Relaxed structures: In0.375Ga0.625As0.9375Sb0.0625/AlAs0.6875Sb0.3125 on In0.375Al0.625As(110)

Each layer is strained to the substrate's lattice, and an alloy is one quasirandom cell.

Bulk In0.375Ga0.625As0.9375Sb0.0625, strained in its (110) plane (15 As, 10 Ga, 6 In and 1 Sb atoms), relaxed in r2SCAN+rVV10:
32
Lattice="8.235 0 0 0 11.646 0 0 0 8.2759" pbc="T T T"
In 0.018 5.699 0.945
In 0.061 0.055 1.036
In 4.079 0.079 1.021
As 2.171 4.238 1.029
As 6.051 4.28 1.026
Ga 4.078 5.756 1.032
As 2.089 10.031 1.014
As 6.174 10.223 1.006
As 0.01 1.651 3.106
Ga 2.088 2.962 3.144
Ga 6.138 2.964 3.144
As 4.028 7.135 3.102
Ga 2.181 8.742 3.128
In 6.038 8.778 3.135
As 4.099 1.539 3.21
Sb 0.069 7.259 3.197
In 0.052 0.057 5.173
Ga 4.079 0.079 5.188
As 2.071 4.345 5.192
As 6.159 4.388 5.195
Ga 4.083 5.772 5.177
As 2.19 10.146 5.181
As 6.063 10.339 5.196
Ga 0.027 5.709 5.252
As 4.097 1.54 7.137
As 0.097 7.251 7.133
As 0.012 1.65 7.243
Ga 2.101 2.946 7.213
Ga 6.124 2.944 7.213
As 4.036 7.136 7.243
Ga 2.112 8.668 7.202
In 6.145 8.682 7.2

A superlattice of the two layers (32 Al, 52 As, 20 Ga, 12 In and 12 Sb atoms), relaxed in r2SCAN:
128
Lattice="8.235 0 0 0 11.646 0 0 0 33.0214" pbc="T T T"
In 0.004 5.686 0.926
In 4.099 0.076 0.958
As 6.165 10.138 0.966
As 2.175 4.231 1.055
As 6.046 4.254 1.092
As 2.091 10.041 1.138
In 0.032 11.638 1.126
Ga 4.093 5.722 1.191
In 6.031 8.752 3.146
As 4.102 1.491 3.204
As 0 1.611 3.166
Ga 2.081 2.918 3.154
Ga 6.139 2.922 3.191
As 4.023 7.116 3.22
Sb 0.069 7.233 3.205
Ga 2.183 8.722 3.221
In 0.046 0.025 5.237
Ga 4.076 0.053 5.218
As 2.066 4.299 5.217
As 6.154 4.351 5.242
As 6.058 10.307 5.21
Ga 0.023 5.677 5.276
Ga 4.076 5.732 5.257
As 2.183 10.122 5.26
As 4.092 1.508 7.184
As 0.092 7.208 7.178
In 6.14 8.647 7.215
As 0.005 1.615 7.306
Ga 2.091 2.913 7.252
Ga 6.122 2.913 7.265
As 4.029 7.103 7.304
Ga 2.104 8.633 7.265
As 2.16 4.205 9.347
In 0.009 5.679 9.298
As 2.081 9.998 9.344
As 6.17 10.185 9.299
In 0.053 0.021 9.376
In 4.076 0.045 9.359
As 6.045 4.249 9.353
Ga 4.07 5.72 9.355
As -0.001 1.617 11.444
As 4.022 7.095 11.414
Ga 2.176 8.707 11.448
In 6.031 8.744 11.427
Ga 2.078 2.922 11.461
Ga 6.132 2.935 11.471
As 4.093 1.504 11.567
Sb 0.063 7.219 11.584
In 0.044 0.033 13.517
As 2.068 4.286 13.517
As 6.155 4.336 13.534
Ga 4.069 5.731 13.482
As 2.18 10.134 13.475
As 6.056 10.319 13.474
Ga 4.072 0.073 13.585
Ga 0.033 5.662 13.655
In 6.164 8.629 15.439
As 4.015 7.148 15.492
Ga 2.087 8.691 15.489
As 4.087 1.492 15.61
As 0.024 1.563 15.638
Ga 2.076 2.929 15.569
Ga 6.154 2.903 15.566
As 0.111 7.18 15.585
Al 4.105 5.763 17.521
As 2.062 10.187 17.514
Al 0.125 0.095 17.592
Al 4.006 0.083 17.634
As 2.067 4.374 17.583
As 6.176 4.398 17.55
Al 0.023 5.774 17.6
Sb 6.187 10.273 17.646
As 0.026 1.597 19.541
As 4.099 7.213 19.502
Al 2.066 8.65 19.469
As 4.101 1.581 19.619
Al 2.063 2.983 19.62
Al 6.181 2.967 19.575
As 0.025 7.209 19.61
Al 6.175 8.55 19.603
Al 0.004 0.146 21.496
Al 4.109 5.774 21.506
As 2.064 4.408 21.634
As 6.181 4.403 21.619
Sb 2.068 10.211 21.6
Sb 6.17 10.212 21.634
Al 4.114 0.209 21.671
Al 0.022 5.819 21.662
Sb 0.015 1.558 23.708
As 4.102 1.579 23.734
Al 2.152 3.075 23.716
Al 6.084 3.053 23.722
As 0.039 7.215 23.73
Sb 4.109 7.238 23.706
Al 6.304 8.672 23.739
Al 1.964 8.769 23.81
Al 4.026 0.123 25.76
As 2.061 4.401 25.803
As 6.183 4.402 25.796
Al 0.008 5.799 25.763
As 2.072 10.222 25.816
Sb 6.175 10.229 25.831
Al 0.107 0.055 25.874
Al 4.12 5.749 25.872
As 0.024 1.588 27.785
As 4.103 1.584 27.77
Al 2.057 2.986 27.829
Al 6.188 2.958 27.804
As 0.027 7.231 27.772
As 4.097 7.229 27.82
Al 6.17 8.559 27.846
Al 2.072 8.664 27.754
Al 0.003 0.136 29.741
Al 4.116 0.192 29.805
As 6.184 4.416 29.837
Al 0.013 5.838 29.818
Al 4.114 5.774 29.795
As 2.059 4.423 29.852
Sb 2.07 10.203 29.904
Sb 6.166 10.207 29.889
As 4.116 1.596 31.81
As 0.007 7.266 31.839
Sb 0.002 1.615 31.898
Al 2.178 3.055 31.916
Al 6.056 3.065 31.938
Sb 4.126 7.192 32.038
Al 6.273 8.708 32.041
Al 1.978 8.705 32.096
